Relaxed surfaces of C5Hf4Ta2 (R-3m)

Miller indices refer to the conventional cell with roughly a = 3.2 Å, c = 46.6 Å. A slab's termination, or an adsorbate's site, needn't be the most stable one. Unless it was free, the lattice is the bulk crystal's, which may come from another functional.

A (0 1 -1 11) slab (25 C, 20 Hf and 10 Ta atoms), relaxed in r2SCAN+D4:
55
Lattice="3.2287 0 0 1.6144 18.6573 0 0 0 24.8844" pbc="T T F"
C 3.229 8.147 7.596
C 3.229 4.839 7.67
Hf 1.614 6.47 7.72
Hf 1.614 9.698 7.698
C 3.229 11.451 7.659
C 3.229 1.523 7.792
Hf 1.614 3.206 7.819
Ta 1.614 12.818 7.773
C 1.614 16.824 7.95
Hf 3.229 18.61 7.962
Ta 3.229 15.43 8.216
C 1.614 6.556 9.93
Hf 3.229 8.163 9.945
C 1.614 9.845 9.934
Ta 3.229 11.33 9.915
C 1.614 3.284 10.035
Hf 3.229 4.921 10.016
Hf 3.229 1.665 10.146
C 1.614 0.013 10.174
C 3.229 15.37 10.326
Hf 1.614 17.083 10.328
Ta 1.614 13.852 10.454
Hf 1.614 6.636 12.246
C 3.229 8.324 12.24
Ta 1.614 9.819 12.152
C 3.229 5.022 12.306
C 3.229 1.755 12.442
Hf 1.614 3.379 12.365
Hf 1.614 0.132 12.52
C 1.614 13.844 12.645
Hf 3.229 15.532 12.638
C 1.614 17.146 12.579
Ta 3.229 12.349 12.732
Ta 3.229 8.316 14.431
Hf 3.229 5.085 14.557
C 1.614 6.797 14.559
Hf 3.229 1.846 14.738
C 1.614 3.498 14.711
C 1.614 0.227 14.85
Hf 1.614 14.005 14.94
Hf 1.614 17.247 14.868
Ta 1.614 10.838 14.969
C 3.229 12.323 14.95
C 3.229 15.612 14.955
Ta 1.614 6.738 16.668
Hf 1.614 3.558 16.923
C 3.229 5.344 16.934
Hf 1.614 0.305 17.066
C 3.229 1.987 17.092
Ta 3.229 9.35 17.111
C 1.614 10.717 17.225
Hf 3.229 12.47 17.187
Hf 3.229 15.698 17.165
C 1.614 17.329 17.215
C 1.614 14.021 17.288

A (0 1 -1 14) slab (25 C, 20 Hf and 10 Ta atoms), relaxed in r2SCAN+D4:
55
Lattice="3.2287 0 0 0 20.3286 0 0 0 24.8949" pbc="T T F"
C 1.614 8.172 7.639
Ta 0 6.8 7.8
Hf 0 10.042 7.818
C 1.614 11.596 7.802
Hf 0 13.309 8.008
C 1.614 14.942 8.029
Hf 0 16.583 8.264
C 1.614 18.274 8.324
Hf 0 19.818 8.603
C 1.614 1.247 8.767
Ta 0 2.618 9.025
Ta 1.614 5.035 9.78
C 0 6.58 9.828
Hf 1.614 8.263 10.009
C 0 9.864 10.008
Hf 1.614 11.517 10.16
C 0 13.14 10.213
Hf 1.614 14.784 10.374
C 0 16.418 10.461
Hf 1.614 18.021 10.657
C 0 19.705 10.835
Ta 1.614 0.86 10.986
Ta 0 3.284 11.862
C 1.614 4.784 11.94
Hf 0 6.458 12.12
C 1.614 8.088 12.249
Hf 0 9.724 12.358
C 1.614 11.354 12.447
Hf 0 12.985 12.537
C 1.614 14.62 12.646
Hf 0 16.251 12.775
C 1.614 17.925 12.955
Ta 0 19.425 13.032
Ta 1.614 1.52 13.909
C 0 3.004 14.059
Hf 1.614 4.687 14.238
C 0 6.291 14.434
Hf 1.614 7.925 14.521
C 0 9.569 14.682
Hf 1.614 11.192 14.735
C 0 12.845 14.887
Hf 1.614 14.446 14.885
C 0 16.128 15.067
Ta 1.614 17.674 15.115
Ta 0 20.091 15.87
C 1.614 1.133 16.128
Hf 0 2.891 16.292
C 1.614 4.434 16.571
Hf 0 6.126 16.631
C 1.614 7.767 16.866
Hf 0 9.4 16.887
C 1.614 11.112 17.093
Hf 0 12.667 17.077
Ta 0 15.909 17.095
C 1.614 14.537 17.256

A (01-18) slab (25 C, 20 Hf and 10 Ta atoms), relaxed in r2SCAN+D4:
55
Lattice="3.2287 0 0 0 17.2794 0 0 0 27.8068" pbc="T T F"
C 1.614 15.349 7.838
Ta 0 16.621 7.932
Hf 0 13.62 8.182
C 1.614 12.098 8.287
Hf 0 10.461 8.639
C 1.614 8.862 8.793
Hf 0 7.267 9.144
C 1.614 5.617 9.322
Hf 0 4.085 9.688
C 1.614 2.354 9.901
Ta 1.614 15.556 10.154
Ta 0 0.968 10.271
C 0 14.079 10.389
Hf 1.614 12.443 10.622
C 0 10.846 10.821
Hf 1.614 9.243 11.112
C 0 7.628 11.333
Hf 1.614 6.04 11.645
C 0 4.405 11.873
Hf 1.614 2.847 12.217
C 0 1.138 12.418
Ta 0 14.37 12.572
Ta 1.614 16.948 12.756
C 1.614 12.9 12.879
Hf 0 11.235 13.102
C 1.614 9.639 13.368
Hf 0 8.021 13.63
C 1.614 6.42 13.903
Hf 0 4.819 14.177
C 1.614 3.201 14.439
Hf 0 1.605 14.705
C 1.614 17.22 14.928
Ta 1.614 13.172 15.05
Ta 0 15.749 15.235
C 0 11.702 15.389
Hf 1.614 9.993 15.59
C 0 8.435 15.934
Hf 1.614 6.8 16.162
C 0 5.212 16.474
Hf 1.614 3.597 16.695
C 0 1.994 16.986
Hf 1.614 0.397 17.185
C 0 16.04 17.417
Ta 0 11.872 17.536
Ta 1.614 14.563 17.653
C 1.614 10.486 17.906
Hf 0 8.755 18.118
C 1.614 7.223 18.485
Hf 0 5.573 18.663
C 1.614 3.979 19.014
Hf 0 2.379 19.168
C 1.614 0.742 19.519
Hf 0 16.5 19.625
Ta 0 13.499 19.875
C 1.614 14.771 19.969
